Relaxed point defects in CsGaSi2Sb4Se12 (Cc)

Each is one defect in a periodic cell, named by the atoms that it adds and removes. Nearby atoms may have rearranged, and its site needn't be the most stable one. Unless it was free, the lattice is the bulk crystal's, which may come from another functional.

Se in place of one Ga atom (Cs4Ga3Sb16Se49Si8, charge +1), relaxed in r2SCAN+rVV10:
80
Lattice="-14.7796 0 -0.0047 0 14.8135 0 -7.3746 7.4068 -10.7087" pbc="T T T"
Cs -14.711 10.978 -10.665
Ga -12.802 20.371 -10.67
Si -9.15 9.433 -10.467
Se -18.191 12.692 -9.67
Se -18.595 16.695 -9.683
Se -10.64 20.282 -9.619
Se -11.166 9.326 -9.394
Se -11.549 13.144 -9.433
Se -14.873 16.748 -9.368
Se -10.993 16.708 -9.385
Se -18.731 20.31 -9.418
Se -18.142 9.112 -9.327
Se -7.351 12.653 -9.101
Se -14.556 20.014 -9.068
Se -7.383 9.451 -8.997
Sb -7.763 15.163 -8.589
Sb -7.404 6.945 -8.299
Sb -14.726 7.637 -8.262
Sb -14.917 14.357 -8.313
Si -18.445 7.286 -7.992
Si -11.323 14.917 -8.012
Sb -17.838 18.413 -7.874
Sb -18.849 11.098 -7.781
Sb -10.822 11.295 -7.705
Sb -11.355 18.702 -7.741
Se -13.259 11.107 -6.973
Se -5.933 14.296 -7.031
Se -5.495 18.165 -6.854
Se -8.882 18.578 -6.826
Se -16.468 11.292 -6.696
Se -9.483 14.611 -6.707
Se -16.665 7.018 -6.609
Se -5.477 7.43 -6.609
Se -16.786 15.046 -6.62
Se -13.112 15.174 -6.613
Se -13.041 7.174 -6.389
Se -9.122 7.48 -6.42
Se -5.211 16.196 -5.518
Ga -12.986 9.338 -5.37
Si -16.79 13.133 -5.374
Cs -14.558 3.964 -5.342
Si -9.14 5.464 -5.332
Cs -7.453 11.061 -5.34
Se -11.154 5.464 -4.257
Se -10.804 9.416 -4.35
Se -4.049 12.996 -4.339
Se -4.072 9.189 -4.16
Se -10.744 12.991 -4.073
Se -11.28 16.569 -4.135
Se -7.056 16.683 -4.065
Se -17.452 16.961 -4.058
Se -3.331 5.625 -3.934
Se -15.08 13.05 -3.858
Se -7.428 5.249 -3.84
Se -14.731 9.663 -3.745
Sb -7.465 7.73 -3.015
Sb -14.852 7.25 -2.881
Sb -14.848 15.498 -2.899
Sb -7.253 14.34 -2.829
Si -3.781 7.46 -2.673
Si -11.075 14.792 -2.714
Sb -3.391 11.153 -2.566
Sb -11.432 11.038 -2.48
Sb -10.741 3.652 -2.41
Sb -3.803 3.583 -2.348
Se -13.201 3.779 -1.7
Se -5.742 11.195 -1.571
Se -8.988 10.939 -1.539
Se -12.867 14.521 -1.351
Se -5.589 7.163 -1.311
Se -2.038 7.887 -1.251
Se -9.24 15.135 -1.343
Se -9.264 7.174 -1.216
Se -13.149 7.716 -0.994
Se -1.697 14.885 -0.964
Se -5.606 15.118 -1.038
Se -1.6 3.95 -0.939
Cs -14.787 11.166 -0.203
Si -9.244 9.177 -0.119
Ga -12.97 5.513 -0.035

Se in place of one Ga atom (Cs4Ga3Sb16Se49Si8, charge +2, atomic moments summing to 0.6 μB), relaxed in r2SCAN+rVV10:
80
Lattice="-14.7796 0 -0.0047 0 14.8135 0 -7.3746 7.4068 -10.7087" pbc="T T T"
Ga -12.855 20.374 -10.679
Cs -14.717 10.981 -10.643
Si -9.155 9.36 -10.548
Se -18.115 12.717 -9.647
Se -18.605 16.694 -9.646
Se -10.688 20.267 -9.637
Se -11.176 9.331 -9.49
Se -18.117 9.11 -9.371
Se -11.475 13.115 -9.447
Se -10.945 16.693 -9.372
Se -18.761 20.331 -9.401
Se -14.89 16.784 -9.316
Se -7.388 9.453 -9.092
Se -14.595 20.038 -9.062
Se -7.196 12.765 -8.983
Sb -7.808 15.292 -8.526
Sb -7.398 6.974 -8.29
Sb -14.719 7.66 -8.253
Sb -14.924 14.376 -8.312
Si -18.442 7.319 -7.992
Si -11.306 14.892 -8.018
Sb -17.89 18.437 -7.854
Sb -18.792 11.069 -7.793
Sb -10.779 11.24 -7.738
Sb -11.383 18.702 -7.745
Se -5.956 14.114 -7.195
Se -13.204 11.092 -6.977
Se -5.561 18.195 -6.868
Se -8.904 18.63 -6.837
Se -16.427 11.249 -6.704
Se -9.476 14.602 -6.68
Se -16.67 7.066 -6.6
Se -5.48 7.55 -6.62
Se -16.761 15.023 -6.56
Se -13.092 15.143 -6.622
Se -13.029 7.147 -6.399
Se -9.132 7.53 -6.431
Ga -12.957 9.311 -5.377
Si -16.76 13.077 -5.366
Se -5.253 16.325 -5.416
Cs -14.61 3.914 -5.324
Si -9.155 5.516 -5.334
Cs -7.444 11.021 -5.304
Se -10.792 9.406 -4.325
Se -4.021 12.971 -4.337
Se -11.161 5.469 -4.241
Se -4.031 9.192 -4.133
Se -10.788 12.982 -4.082
Se -11.291 16.583 -4.126
Se -7.167 16.678 -4.063
Se -3.349 5.633 -3.95
Se -2.908 16.937 -4.038
Se -15.034 12.952 -3.862
Se -7.435 5.294 -3.847
Se -14.725 9.622 -3.767
Sb -7.444 7.76 -2.986
Sb -14.817 7.222 -2.886
Sb -14.803 15.384 -2.911
Sb -7.278 14.308 -2.844
Si -3.754 7.468 -2.655
Si -11.07 14.79 -2.731
Sb -11.462 11.029 -2.477
Sb -3.408 11.161 -2.527
Sb -10.694 3.656 -2.408
Sb -3.904 3.703 -2.298
Se -13.142 3.785 -1.643
Se -5.783 11.204 -1.591
Se -9.034 10.981 -1.492
Se -5.564 7.151 -1.299
Se -12.871 14.524 -1.348
Se -9.255 15.101 -1.343
Se -9.241 7.2 -1.188
Se -1.996 7.834 -1.241
Se -1.562 3.836 -1.104
Se -5.628 15.117 -1.075
Se -13.139 7.757 -0.987
Se -1.712 14.8 -1.019
Cs -14.807 11.186 -0.215
Ga -12.845 5.572 -0.062
Si -9.25 9.204 -0.087

Se in place of one Si atom (Cs4Ga4Sb16Se49Si7, charge +2), relaxed in r2SCAN+rVV10:
80
Lattice="-14.7796 0 -0.0047 0 14.8135 0 -7.3746 7.4068 -10.7087" pbc="T T T"
Ga -20.244 13.011 -10.579
Si -16.656 16.646 -10.583
Cs -14.589 11.024 -10.508
Se -11.111 9.407 -9.68
Se -10.769 20.266 -9.686
Se -18.081 12.818 -9.591
Se -18.678 16.711 -9.524
Se -18.614 20.493 -9.491
Se -17.97 9.255 -9.385
Se -7.304 9.427 -9.422
Se -11.339 13.134 -9.436
Se -10.751 16.731 -9.316
Se -14.878 16.805 -9.155
Se -14.623 20.048 -9.184
Se -7.254 12.63 -9.04
Sb -7.065 6.944 -8.564
Sb -14.798 14.362 -8.257
Sb -7.393 15.099 -8.287
Sb -14.537 7.591 -8.187
Si -18.284 7.431 -8.052
Si -11.098 14.897 -7.991
Sb -11.7 18.713 -7.894
Sb -10.626 11.2 -7.826
Sb -18.729 11.155 -7.749
Sb -18.254 18.576 -7.741
Se -5.95 18.551 -7.064
Se -8.972 7.835 -7.004
Se -13.016 10.909 -6.954
Se -5.381 7.726 -6.766
Se -16.319 11.206 -6.764
Se -16.572 7.114 -6.593
Se -9.326 14.613 -6.592
Se -12.918 15.135 -6.628
Se -9.351 18.814 -6.573
Se -16.579 14.962 -6.46
Se -5.729 14.649 -6.383
Se -12.919 6.9 -6.29
Se -9.562 6.078 -5.461
Ga -12.773 9.114 -5.352
Cs -7.307 11.306 -5.369
Ga -5.67 16.831 -5.397
Cs -14.978 18.504 -5.442
Si -16.61 12.963 -5.344
Se -3.494 16.849 -4.352
Se -10.6 9.209 -4.298
Se -3.842 12.901 -4.261
Se -3.508 5.585 -4.085
Se -4.064 9.154 -4.141
Se -10.776 12.762 -4.051
Se -11.351 16.352 -4.079
Se -7.673 5.75 -4.019
Se -14.869 12.755 -3.879
Se -14.617 9.474 -3.827
Se -7.37 17.17 -3.686
Se -12.002 5.008 -3.41
Sb -7.345 14.689 -2.969
Sb -14.762 15.189 -3.004
Sb -14.843 7.106 -2.871
Sb -7.517 8.108 -2.822
Si -3.804 7.387 -2.725
Si -11.094 14.55 -2.694
Sb -3.359 11.052 -2.478
Sb -10.42 3.194 -2.355
Sb -4.04 3.64 -2.435
Sb -11.396 10.797 -2.435
Se -5.788 11.207 -1.695
Se -1.554 3.623 -1.568
Se -12.952 3.734 -1.601
Se -5.635 7.034 -1.38
Se -2.064 7.701 -1.279
Se -9.037 10.979 -1.329
Se -12.922 14.36 -1.338
Se -9.354 14.993 -1.276
Se -1.787 14.677 -1.19
Se -5.665 15.193 -1.102
Se -9.214 7.27 -1.043
Se -13.15 7.686 -1.004
Si -1.761 1.879 -0.116
Cs -14.829 10.953 -0.121
Ga -5.522 13.006 -0.117

Se in place of one Si atom (Cs4Ga4Sb16Se49Si7, charge +1, atomic moments summing to 0.6 μB), relaxed in r2SCAN+rVV10:
80
Lattice="-14.7796 0 -0.0047 0 14.8135 0 -7.3746 7.4068 -10.7087" pbc="T T T"
Cs -7.475 18.426 -10.701
Ga -20.226 13.028 -10.603
Cs -14.56 11.025 -10.486
Si -16.673 16.697 -10.535
Se -11.04 9.365 -9.748
Se -7.175 9.477 -9.7
Se -18.069 12.828 -9.597
Se -10.771 20.223 -9.609
Se -11.351 13.028 -9.484
Se -18.69 16.727 -9.461
Se -18.641 20.491 -9.474
Se -17.966 9.259 -9.422
Se -10.866 16.612 -9.419
Se -14.709 20.123 -9.209
Se -14.918 16.886 -9.075
Se -7.228 12.634 -9.047
Sb -7.257 7.157 -8.481
Sb -14.841 14.406 -8.28
Sb -7.436 15.103 -8.303
Sb -14.56 7.635 -8.169
Si -18.328 7.451 -8.073
Si -11.139 14.807 -8.061
Sb -10.543 11.125 -7.869
Sb -18.713 11.148 -7.768
Sb -11.641 18.568 -7.85
Sb -18.286 18.613 -7.686
Se -5.995 18.609 -7.045
Se -12.917 10.855 -6.947
Se -5.408 7.828 -6.785
Se -8.971 8.159 -6.811
Se -16.291 11.208 -6.795
Se -16.617 7.162 -6.6
Se -9.378 14.518 -6.649
Se -12.919 15.047 -6.645
Se -9.415 18.434 -6.513
Se -5.797 14.687 -6.371
Se -16.587 14.958 -6.434
Se -12.899 6.882 -6.341
Se -9.381 6 -5.588
Si -16.598 12.941 -5.354
Ga -5.751 16.875 -5.402
Cs -14.914 18.555 -5.443
Ga -12.724 9.059 -5.341
Cs -7.317 11.296 -5.329
Se -3.563 16.878 -4.383
Se -3.84 12.894 -4.289
Se -3.495 5.631 -4.103
Se -10.634 9.125 -4.148
Se -4.073 9.187 -4.118
Se -10.799 12.719 -4.053
Se -11.33 16.31 -4.062
Se -7.628 5.73 -3.945
Se -14.607 9.453 -3.865
Se -14.861 12.711 -3.893
Se -7.409 17.16 -3.63
Se -11.749 5.081 -3.439
Sb -14.726 15.148 -3.027
Sb -14.802 7.101 -2.879
Sb -7.339 14.663 -2.943
Sb -7.527 8.08 -2.817
Si -3.793 7.412 -2.716
Si -11.091 14.503 -2.683
Sb -4.053 3.683 -2.467
Sb -3.389 11.085 -2.452
Sb -11.461 10.803 -2.392
Sb -10.38 3.157 -2.346
Se -1.552 3.635 -1.679
Se -12.919 3.844 -1.703
Se -5.815 11.257 -1.667
Se -5.61 7.068 -1.355
Se -2.026 7.706 -1.297
Se -9.098 11.021 -1.285
Se -12.922 14.304 -1.332
Se -1.815 14.676 -1.277
Se -9.352 14.894 -1.251
Se -5.657 15.194 -1.083
Se -9.181 7.304 -0.961
Se -13.137 7.723 -0.997
Si -1.719 1.89 -0.225
Ga -5.521 13.021 -0.041

Se in place of one Sb atom (Cs4Ga4Sb15Se49Si8, charge +1), relaxed in r2SCAN+rVV10:
80
Lattice="-14.7796 0 -0.0047 0 14.8135 0 -7.3746 7.4068 -10.7087" pbc="T T T"
Ga -20.298 12.928 -10.703
Si -16.631 16.6 -10.708
Cs -14.781 11.13 -10.554
Se -11.155 9.186 -9.654
Se -10.765 20.224 -9.69
Se -18.148 12.824 -9.592
Se -18.637 16.702 -9.607
Se -11.41 13.038 -9.546
Se -18.727 20.446 -9.458
Se -18.171 9.201 -9.364
Se -10.807 16.627 -9.447
Se -7.412 9.329 -9.301
Se -14.872 16.807 -9.26
Se -14.714 20.143 -9.169
Se -7.222 12.61 -9.026
Sb -7.393 6.91 -8.326
Sb -14.827 14.396 -8.281
Sb -14.782 7.72 -8.225
Sb -7.364 15.051 -8.229
Si -11.137 14.81 -8.107
Si -18.487 7.395 -8.008
Sb -10.711 11.128 -7.892
Sb -11.494 18.588 -7.855
Sb -18.8 11.185 -7.75
Sb -18.11 18.516 -7.79
Se -13.095 11.029 -7.016
Se -5.773 18.425 -7.001
Se -16.352 11.234 -6.787
Se -9.075 18.568 -6.823
Se -5.537 7.664 -6.661
Se -9.398 14.476 -6.681
Se -12.904 15.114 -6.685
Se -16.735 7.103 -6.586
Se -9.217 7.525 -6.564
Se -16.576 15.007 -6.453
Se -13.07 7.103 -6.426
Se -5.848 14.545 -6.196
Si -9.279 5.54 -5.419
Ga -12.898 9.255 -5.377
Si -16.575 12.993 -5.351
Cs -14.779 3.811 -5.342
Cs -7.365 11.198 -5.317
Ga -5.563 16.741 -5.292
Se -10.728 9.393 -4.325
Se -11.24 5.48 -4.246
Se -3.788 12.918 -4.239
Se -3.423 16.814 -4.204
Se -4.039 9.176 -4.109
Se -11.233 16.55 -4.106
Se -7.481 5.394 -4.013
Se -3.458 5.564 -4.018
Se -10.632 12.954 -4.009
Se -14.793 12.821 -3.921
Se -14.686 9.55 -3.785
Se -7.303 17.15 -3.552
Sb -7.483 7.818 -2.975
Sb -14.697 15.258 -3.004
Sb -14.778 7.128 -2.931
Si -3.754 7.401 -2.695
Si -11.021 14.773 -2.711
Se -7.345 14.898 -2.692
Sb -11.426 10.988 -2.451
Sb -10.688 3.684 -2.426
Sb -3.346 11.079 -2.446
Sb -4.05 3.649 -2.344
Se -5.802 11.377 -1.735
Se -13.113 3.747 -1.634
Se -1.594 3.599 -1.421
Se -9.013 10.935 -1.441
Se -5.587 7.135 -1.34
Se -1.981 7.675 -1.287
Se -12.824 14.48 -1.344
Se -1.71 14.622 -1.219
Se -9.251 15.096 -1.213
Se -9.21 7.183 -1.125
Se -13.105 7.669 -1.058
Se -5.705 15.334 -0.963
Si -1.785 1.786 -0.062
Cs -14.767 10.934 -0.031
Ga -5.552 13.042 -0.018

Cs in place of one Se atom (Cs5Ga4Sb16Se47Si8, charge +1), loosely relaxed in r2SCAN+rVV10:
80
Lattice="-14.7796 0 -0.0047 0 14.8135 0 -7.3746 7.4068 -10.7087" pbc="T T T"
Cs -22.058 18.486 -10.698
Si -9.18 9.245 -10.624
Ga -12.623 18.946 -10.065
Se -11.203 9.335 -9.57
Se -18.143 12.878 -9.638
Se -11.663 13.084 -9.624
Se -18.635 16.775 -9.634
Se -18.487 20.49 -9.551
Se -18.015 9.282 -9.48
Se -14.932 16.582 -9.37
Se -11.091 16.927 -9.283
Se -7.43 9.416 -9.159
Se -10.791 20.258 -9.241
Se -7.295 12.72 -9.085
Se -14.564 19.585 -8.792
Sb -7.213 6.953 -8.316
Sb -14.467 7.345 -8.324
Sb -15.052 14.219 -8.286
Sb -7.511 15.161 -8.342
Si -11.422 14.873 -8.206
Si -18.285 7.456 -8.143
Sb -18.823 11.171 -7.861
Sb -10.829 11.302 -7.863
Sb -17.964 18.573 -7.843
Sb -11.262 18.661 -7.207
Se -13.24 10.97 -7.089
Se -5.602 18.606 -6.998
Se -9.618 14.648 -6.84
Se -16.522 7.173 -6.721
Se -5.301 7.725 -6.733
Se -16.453 11.245 -6.74
Se -13.131 15.019 -6.707
Se -9.003 7.436 -6.485
Se -16.803 14.996 -6.53
Se -8.774 18.441 -6.55
Se -12.97 7.023 -6.285
Se -5.996 14.732 -6.267
Cs -7.428 11.216 -5.484
Ga -12.897 9.265 -5.416
Si -16.753 13.037 -5.365
Si -8.965 5.49 -5.252
Ga -5.534 16.908 -5.291
Cs -14.846 3.809 -5.119
Se -10.71 9.417 -4.423
Se -3.978 12.867 -4.273
Se -11.017 5.453 -4.236
Se -3.898 9.165 -4.194
Se -3.37 16.822 -4.169
Se -10.888 12.934 -4.1
Se -11.637 16.528 -4.131
Se -3.346 5.641 -3.975
Se -14.995 12.885 -3.915
Se -7.246 5.526 -3.777
Se -14.638 9.622 -3.777
Sb -8.052 14.741 -3.827
Se -7.127 17.179 -3.503
Sb -7.417 8.007 -3.004
Sb -14.788 7.225 -2.864
Sb -14.84 15.275 -2.884
Si -3.714 7.475 -2.666
Si -11.149 14.757 -2.737
Sb -10.718 3.502 -2.454
Sb -11.442 10.953 -2.497
Sb -3.233 11.053 -2.539
Sb -3.994 3.718 -2.348
Se -5.668 11.232 -1.652
Se -13.123 3.812 -1.625
Se -9.012 11.027 -1.463
Se -9.336 15.139 -1.469
Cs -5.328 14.788 -1.355
Se -1.559 3.59 -1.349
Se -9.29 7.277 -1.345
Se -5.534 7.343 -1.309
Se -12.956 14.407 -1.335
Se -1.987 7.834 -1.216
Se -13.075 7.755 -1.034
Se -1.747 14.608 -0.963
Si -9.314 9.209 -0.12
Cs -7.51 3.787 -0.047
Ga -12.926 5.59 -0.005

Cs in place of one Se atom (Cs5Ga4Sb16Se47Si8, charge +3), relaxed in r2SCAN+rVV10:
80
Lattice="-14.7796 0 -0.0047 0 14.8135 0 -7.3746 7.4068 -10.7087" pbc="T T T"
Ga -20.169 12.875 -10.693
Cs -14.643 11.101 -10.585
Si -16.735 16.808 -10.519
Se -10.994 20.008 -9.792
Se -11.125 9.221 -9.668
Se -17.996 12.84 -9.658
Se -11.346 12.932 -9.529
Se -18.013 9.257 -9.367
Se -10.989 16.634 -9.432
Se -18.732 16.803 -9.438
Se -14.718 20.157 -9.387
Se -18.662 20.566 -9.406
Se -7.363 9.337 -9.329
Se -7.141 12.581 -9.066
Se -15.101 16.963 -8.869
Sb -7.201 6.934 -8.357
Sb -7.349 15.038 -8.397
Sb -12.565 18.512 -8.414
Sb -14.713 7.689 -8.186
Sb -14.897 14.385 -8.24
Si -11.175 14.74 -8.137
Si -18.42 7.51 -7.972
Sb -10.522 11.045 -7.914
Sb -18.646 11.226 -7.783
Sb -18.283 18.685 -7.648
Se -9.532 6.988 -7.041
Se -5.979 18.669 -6.999
Se -12.884 10.84 -6.922
Se -16.208 11.254 -6.83
Se -9.363 14.508 -6.767
Se -12.911 14.954 -6.668
Se -5.482 7.811 -6.62
Se -13.029 6.794 -6.471
Se -16.666 7.148 -6.547
Cs -9.361 18.171 -6.513
Se -5.758 14.743 -6.4
Se -16.556 14.973 -6.352
Ga -12.701 8.95 -5.48
Cs -7.196 11.365 -5.506
Ga -5.689 16.913 -5.371
Si -16.55 12.924 -5.327
Cs -14.929 3.676 -5.066
Si -9.574 6.787 -4.764
Se -10.326 9.104 -4.558
Se -3.816 12.886 -4.328
Se -3.519 16.895 -4.347
Se -11.26 5.407 -4.07
Se -10.746 12.743 -4.12
Se -4.028 9.127 -4.031
Se -11.416 16.384 -4.027
Se -3.451 5.614 -3.93
Se -7.576 6.186 -3.944
Se -14.408 9.382 -3.859
Se -14.841 12.66 -3.85
Se -7.383 17.337 -3.69
Sb -7.404 14.823 -3.084
Sb -14.737 15.074 -2.919
Sb -14.671 7.026 -2.843
Si -11.064 14.537 -2.693
Si -3.655 7.416 -2.556
Sb -7.204 8.385 -2.572
Sb -11.317 10.728 -2.52
Sb -3.424 11.129 -2.456
Sb -4.032 3.616 -2.354
Sb -10.65 3.451 -2.304
Se -5.924 11.43 -1.894
Se -1.552 3.478 -1.513
Se -13.052 3.608 -1.517
Se -12.858 14.212 -1.321
Se -9.32 14.966 -1.297
Se -1.831 7.758 -1.232
Se -9.122 11.159 -1.245
Se -5.693 15.379 -1.237
Se -5.444 7.178 -1.131
Se -1.758 14.512 -1.118
Se -9.091 7.476 -0.971
Se -12.964 7.624 -1.027
Ga -5.583 13.215 -0.321
Cs -14.74 10.958 -0.228
Si -1.757 1.73 -0.063

Cs in place of one Se atom (Cs5Ga4Sb16Se47Si8, charge -1), loosely relaxed in r2SCAN+rVV10:
80
Lattice="-14.7796 0 -0.0047 0 14.8135 0 -7.3746 7.4068 -10.7087" pbc="T T T"
Si -9.201 9.135 -10.692
Cs -14.871 11.205 -10.686
Ga -20.267 12.894 -10.707
Si -16.658 16.775 -10.697
Cs -22.093 18.341 -10.629
Ga -12.902 19.389 -9.875
Se -14.856 20.792 -9.876
Se -11.26 9.238 -9.656
Se -18.12 12.828 -9.617
Se -11.479 12.975 -9.612
Se -18.616 16.752 -9.539
Se -10.448 20.299 -9.46
Se -18.731 20.478 -9.477
Se -18.166 9.209 -9.373
Se -10.685 16.63 -9.446
Se -7.524 9.16 -9.187
Se -14.911 16.966 -9.211
Se -7.194 12.561 -9.032
Sb -14.903 14.487 -8.385
Sb -7.671 6.64 -8.164
Sb -14.792 7.886 -8.157
Si -11.153 14.779 -8.22
Sb -7.407 15.001 -8.25
Si -18.555 7.408 -8.003
Sb -10.673 11.135 -7.928
Sb -18.785 11.17 -7.779
Sb -18.005 18.607 -7.798
Sb -11.474 18.56 -7.835
Se -13.046 11.005 -6.967
Se -5.658 18.535 -6.964
Se -16.32 11.256 -6.856
Se -9.471 14.358 -6.757
Se -12.932 15.093 -6.798
Se -5.579 7.659 -6.673
Se -16.759 7.088 -6.61
Se -8.706 18.793 -6.632
Se -13.043 7.018 -6.479
Se -16.639 15.002 -6.495
Se -9.168 7.612 -6.305
Se -5.847 14.601 -6.238
Ga -12.821 9.179 -5.395
Cs -7.363 11.168 -5.373
Si -16.598 12.98 -5.397
Cs -14.728 3.798 -5.307
Ga -5.585 16.823 -5.295
Si -9.153 5.598 -5.186
Se -3.825 12.799 -4.294
Se -10.73 9.353 -4.225
Se -11.533 16.576 -4.21
Se -3.385 16.842 -4.229
Se -11.18 5.501 -4.122
Se -3.922 9.175 -4.094
Se -3.411 5.606 -3.998
Se -14.847 12.841 -3.961
Se -10.892 12.909 -4.041
Se -14.641 9.5 -3.829
Se -7.43 5.553 -3.672
Sb -8.113 14.689 -3.634
Se -7.173 17.124 -3.519
Sb -14.797 15.276 -3.004
Sb -14.695 7.101 -2.912
Sb -7.383 8.011 -2.881
Si -11.138 14.814 -2.785
Si -3.682 7.427 -2.649
Sb -10.715 3.535 -2.467
Sb -4.001 3.689 -2.355
Sb -11.545 10.975 -2.406
Sb -3.266 11.041 -2.386
Se -13.123 3.702 -1.587
Cs -5.171 14.8 -1.618
Se -5.666 11.27 -1.539
Se -1.559 3.525 -1.373
Se -9.101 11.116 -1.424
Se -12.956 14.511 -1.383
Se -9.427 15.172 -1.384
Se -5.478 7.275 -1.252
Se -1.885 7.649 -1.261
Se -1.758 14.57 -1.173
Se -9.156 7.372 -1.085
Se -13.057 7.665 -1.017

Cs in place of one Se atom (Cs5Ga4Sb16Se47Si8, charge -3), relaxed in r2SCAN+rVV10:
80
Lattice="-14.7796 0 -0.0047 0 14.8135 0 -7.3746 7.4068 -10.7087" pbc="T T T"
Si -16.627 16.648 -10.677
Cs -14.905 11.063 -10.576
Ga -20.15 13.054 -10.621
Ga -13.172 20.22 -10.182
Se -11.151 9.177 -9.684
Se -11.455 12.935 -9.64
Se -18.056 12.977 -9.465
Se -10.816 19.975 -9.501
Se -10.867 16.547 -9.355
Se -14.705 16.634 -9.426
Se -18.488 16.851 -9.373
Se -18.69 20.677 -9.416
Se -18.197 9.391 -9.318
Se -7.429 9.423 -9.225
Se -7.163 12.699 -9.055
Sb -14.485 7.317 -8.75
Se -14.977 19.581 -8.643
Sb -7.258 6.97 -8.313
Sb -14.891 14.281 -8.307
Sb -7.495 15.141 -8.311
Si -11.184 14.657 -8.143
Si -18.404 7.599 -7.92
Sb -10.7 11.092 -7.929
Sb -17.992 18.874 -7.676
Sb -18.738 11.321 -7.587
Sb -11.41 18.383 -7.576
Se -13.112 10.936 -7.12
Se -5.75 18.679 -7.063
Se -16.265 11.301 -6.787
Se -9.432 14.287 -6.757
Se -12.915 7.007 -6.698
Se -9.228 7.429 -6.656
Se -12.929 14.885 -6.707
Se -5.532 7.86 -6.625
Se -8.961 18.439 -6.638
Se -16.755 7.256 -6.518
Se -5.863 14.773 -6.352
Se -16.496 15.061 -6.447
Ga -12.902 9.099 -5.555
Si -9.184 5.523 -5.39
Ga -5.618 16.978 -5.391
Cs -7.265 11.26 -5.279
Si -16.659 13.032 -5.337
Cs -14.739 3.85 -5.113
Se -3.896 12.864 -4.531
Se -10.745 9.339 -4.428
Se -3.386 17.032 -4.379
Se -11.198 5.464 -4.279
Se -11.484 16.542 -4.084
Se -3.294 5.76 -4.019
Se -4.057 9.421 -4.001
Se -10.77 12.874 -3.988
Se -7.458 5.554 -3.9
Se -14.654 9.406 -3.929
Se -14.874 12.804 -3.881
Sb -8.063 14.744 -3.669
Se -7.198 17.213 -3.568
Sb -14.672 15.205 -2.969
Sb -14.576 7.065 -2.861
Sb -7.447 7.988 -2.932
Si -3.71 7.63 -2.675
Si -10.942 14.763 -2.702
Sb -10.657 3.628 -2.489
Sb -11.56 10.835 -2.504
Sb -3.956 3.839 -2.429
Cs -4.92 14.916 -1.99
Sb -3.552 10.636 -1.71
Se -13.019 3.861 -1.527
Se -9.142 10.972 -1.461
Se -5.982 11.552 -1.545
Se -1.52 3.571 -1.439
Se -5.555 7.115 -1.384
Se -1.861 7.84 -1.347
Se -12.816 14.453 -1.343
Se -9.214 15.107 -1.289
Se -9.264 7.268 -1.174
Se -1.61 14.58 -1.061
Se -13.008 7.817 -0.944
Si -1.749 1.801 -0.023
Cs -14.774 11.066 -0.044

Cs in place of one Se atom (Cs5Ga4Sb16Se47Si8, charge +2, atomic moments summing to 0.5 μB), loosely relaxed in r2SCAN+rVV10:
80
Lattice="-14.7796 0 -0.0047 0 14.8135 0 -7.3746 7.4068 -10.7087" pbc="T T T"
Ga -20.177 12.871 -10.698
Cs -14.661 11.091 -10.562
Si -16.83 16.704 -10.531
Se -10.89 20.062 -9.81
Se -11.112 9.256 -9.667
Se -18.013 12.835 -9.626
Se -11.266 12.941 -9.51
Se -18.862 16.799 -9.508
Se -7.34 9.353 -9.362
Se -10.65 16.571 -9.423
Se -18.74 20.558 -9.418
Se -18.114 9.252 -9.349
Se -14.768 20.186 -9.302
Se -7.113 12.578 -9.03
Se -15.129 16.873 -9.016
Sb -12.304 18.397 -8.455
Sb -7.241 6.952 -8.375
Sb -14.878 14.373 -8.286
Sb -7.308 15.026 -8.314
Sb -14.797 7.72 -8.227
Si -11.065 14.749 -8.126
Si -18.471 7.484 -7.961
Sb -10.497 11.057 -7.879
Sb -18.69 11.229 -7.75
Sb -18.247 18.628 -7.728
Se -9.568 7.067 -7.054
Se -12.864 10.947 -6.895
Se -5.892 18.656 -6.921
Se -16.254 11.198 -6.789
Se -12.878 15.083 -6.763
Se -9.31 14.465 -6.685
Se -16.721 7.118 -6.55
Se -5.535 7.782 -6.611
Se -13.05 6.883 -6.53
Se -16.533 14.928 -6.381
Cs -9.262 18.166 -6.439
Se -5.712 14.691 -6.326
Ga -12.76 9.007 -5.513
Cs -7.188 11.349 -5.447
Cs -14.885 3.682 -5.283
Si -16.551 12.9 -5.314
Ga -5.608 16.869 -5.32
Si -9.62 6.824 -4.79
Se -10.375 9.124 -4.528
Se -3.799 12.889 -4.263
Se -3.432 16.877 -4.31
Se -11.32 5.402 -4.18
Se -10.711 12.797 -4.097
Se -11.379 16.441 -4.058
Se -3.55 5.595 -3.955
Se -4.089 9.141 -4.021
Se -7.644 6.175 -3.943
Se -14.447 9.394 -3.863
Se -14.823 12.685 -3.848
Se -7.316 17.293 -3.656
Sb -7.383 14.789 -2.995
Sb -14.745 15.125 -2.966
Sb -14.676 7.001 -2.942
Si -11.06 14.608 -2.697
Si -3.706 7.403 -2.582
Sb -7.263 8.372 -2.531
Sb -11.35 10.788 -2.512
Sb -10.646 3.542 -2.363
Sb -3.455 11.108 -2.393
Sb -4.016 3.598 -2.34
Se -5.934 11.407 -1.809
Se -1.532 3.535 -1.505
Se -13.045 3.616 -1.535
Se -1.836 7.667 -1.305
Se -12.872 14.287 -1.35
Se -9.347 15.011 -1.263
Se -9.158 11.108 -1.207
Se -1.762 14.57 -1.167
Se -5.458 7.204 -1.097
Se -13.004 7.593 -1.078
Se -5.682 15.334 -1.146
Se -9.186 7.401 -1.038
Cs -14.776 10.935 -0.269
Ga -5.598 13.162 -0.183
Si -1.75 1.768 -0.079
